Relaxed structures: R3m InGaZnO4(11-20) on Pnnm PtO2(110)

2 cells of InGaZnO4(11-20) on 5 of PtO2(110), with [1-10-1] along [1-1-2]; the film is strained by +3.4% and −1.0% in the plane and −0.8% along its normal. The learned potential PET-MAD placed the film on the substrate, for up to three pairs of terminations. DFT then relaxed up to 6 Å on each side of the interface, with the rest of the substrate held and the rest of the film rigid, and the same atoms of each slab alone.

The strained slab of R3m InGaZnO4(11-20) alone (22 Ga, 22 In, 88 O and 22 Zn atoms), relaxed in r2SCAN+rVV10:
154
Lattice="-6.3087 6.3826 0 -9.463 -6.3826 0 0 0 30.24" pbc="T T F"
O -7.535 -3.693 6.849
O -2.803 -0.502 6.849
O -9.473 -0.542 6.912
O -14.461 -0.337 6.942
O -4.742 2.649 6.912
O -9.729 2.854 6.942
O -11.367 -4.417 6.966
O -6.636 -1.226 6.966
In -5.49 -3.281 7.084
Ga -8.325 -1.985 7.109
In -0.759 -0.09 7.084
Ga -3.593 1.206 7.109
Zn -13.552 -1.971 7.219
Zn -8.821 1.221 7.219
O -12.035 -1.991 8.467
Zn -10.76 -0.456 8.489
In -13.939 1.161 8.475
O -7.304 1.2 8.467
O -11.794 1.305 8.463
Zn -6.028 2.735 8.489
In -9.208 4.352 8.476
O -7.062 4.496 8.463
Ga -10.859 -3.631 8.558
O -9.311 -2.583 8.637
Ga -6.128 -0.439 8.558
O -4.579 0.608 8.637
O -9.741 -5.293 8.784
O -5.01 -2.102 8.784
O -7.386 -3.761 10.188
Ga -8.477 -2.09 10.229
Zn -13.093 -2.035 10.226
O -6.98 -0.938 10.204
O -2.654 -0.569 10.188
O -9.639 -0.38 10.168
O -14.073 -0.31 10.192
Ga -3.746 1.101 10.229
Zn -8.361 1.156 10.225
O -2.248 2.254 10.204
In -11.515 2.696 10.223
O -4.907 2.811 10.168
O -9.341 2.881 10.192
In -6.783 5.888 10.223
O -9.787 -5.362 11.836
Ga -10.858 -3.68 11.836
O -9.29 -2.608 11.836
O -5.056 -2.17 11.836
O -11.946 -1.996 11.838
Ga -6.127 -0.489 11.836
Zn -10.708 -0.413 11.837
O -4.559 0.584 11.836
In -13.922 1.152 11.837
O -7.215 1.196 11.838
O -11.741 1.294 11.837
Zn -5.976 2.778 11.837
In -9.19 4.343 11.837
O -7.009 4.485 11.837
O -7.422 -3.766 13.478
Ga -8.493 -2.084 13.477
Zn -13.073 -2.009 13.479
O -6.925 -1.012 13.478
O -2.69 -0.575 13.478
O -9.58 -0.4 13.479
O -14.107 -0.301 13.479
Ga -3.761 1.107 13.477
Zn -8.342 1.183 13.479
O -2.193 2.179 13.478
In -11.556 2.747 13.478
O -4.849 2.791 13.479
O -9.375 2.89 13.479
In -6.825 5.938 13.478
O -9.787 -5.362 15.12
Ga -10.858 -3.68 15.119
O -9.29 -2.608 15.119
O -5.056 -2.17 15.12
O -11.946 -1.996 15.121
Ga -6.127 -0.489 15.119
Zn -10.708 -0.413 15.121
O -4.559 0.584 15.119
In -13.922 1.152 15.12
O -7.215 1.196 15.121
O -11.741 1.294 15.12
Zn -5.976 2.778 15.121
In -9.19 4.343 15.12
O -7.009 4.485 15.12
O -7.422 -3.766 16.761
Ga -8.493 -2.084 16.761
Zn -13.073 -2.009 16.762
O -6.925 -1.012 16.761
O -2.69 -0.575 16.761
O -9.58 -0.4 16.763
O -14.107 -0.301 16.762
Ga -3.761 1.107 16.761
Zn -8.342 1.183 16.762
O -2.193 2.179 16.761
In -11.556 2.747 16.762
O -4.849 2.791 16.763
O -9.375 2.89 16.762
In -6.825 5.938 16.762
O -9.787 -5.362 18.403
Ga -10.858 -3.68 18.402
O -9.29 -2.608 18.403
O -5.056 -2.17 18.403
O -11.946 -1.996 18.404
Ga -6.127 -0.489 18.402
Zn -10.708 -0.413 18.404
O -4.559 0.584 18.403
In -13.922 1.152 18.403
O -7.215 1.196 18.404
O -11.741 1.294 18.404
Zn -5.976 2.778 18.404
In -9.19 4.343 18.403
O -7.009 4.485 18.404
Ga -8.479 -2.09 20.011
Zn -13.089 -2.043 20.016
O -6.981 -0.936 20.035
O -14.075 -0.316 20.047
Zn -8.358 1.149 20.016
Ga -3.747 1.101 20.011
O -2.25 2.256 20.035
In -11.516 2.698 20.019
O -9.343 2.876 20.047
In -6.785 5.889 20.019
O -7.386 -3.759 20.051
O -2.654 -0.568 20.051
O -9.642 -0.379 20.074
O -4.91 2.812 20.074
O -9.738 -5.29 21.455
O -5.006 -2.099 21.455
O -9.309 -2.582 21.606
O -4.578 0.609 21.606
Ga -10.859 -3.63 21.684
Ga -6.128 -0.439 21.684
O -12.039 -1.995 21.78
Zn -10.759 -0.464 21.753
In -13.941 1.16 21.77
O -7.308 1.197 21.78
O -11.798 1.3 21.772
Zn -6.028 2.727 21.753
In -9.21 4.351 21.77
O -7.066 4.491 21.772
Zn -13.554 -1.973 23.031
Zn -8.823 1.218 23.031
Ga -8.324 -1.983 23.135
Ga -3.593 1.209 23.135
In -5.493 -3.28 23.161
In -0.762 -0.089 23.161
O -11.36 -4.418 23.282
O -6.628 -1.226 23.282
O -9.479 -0.543 23.333
O -14.463 -0.339 23.299
O -4.748 2.648 23.333
O -9.731 2.852 23.299
O -7.532 -3.694 23.403
O -2.801 -0.503 23.403
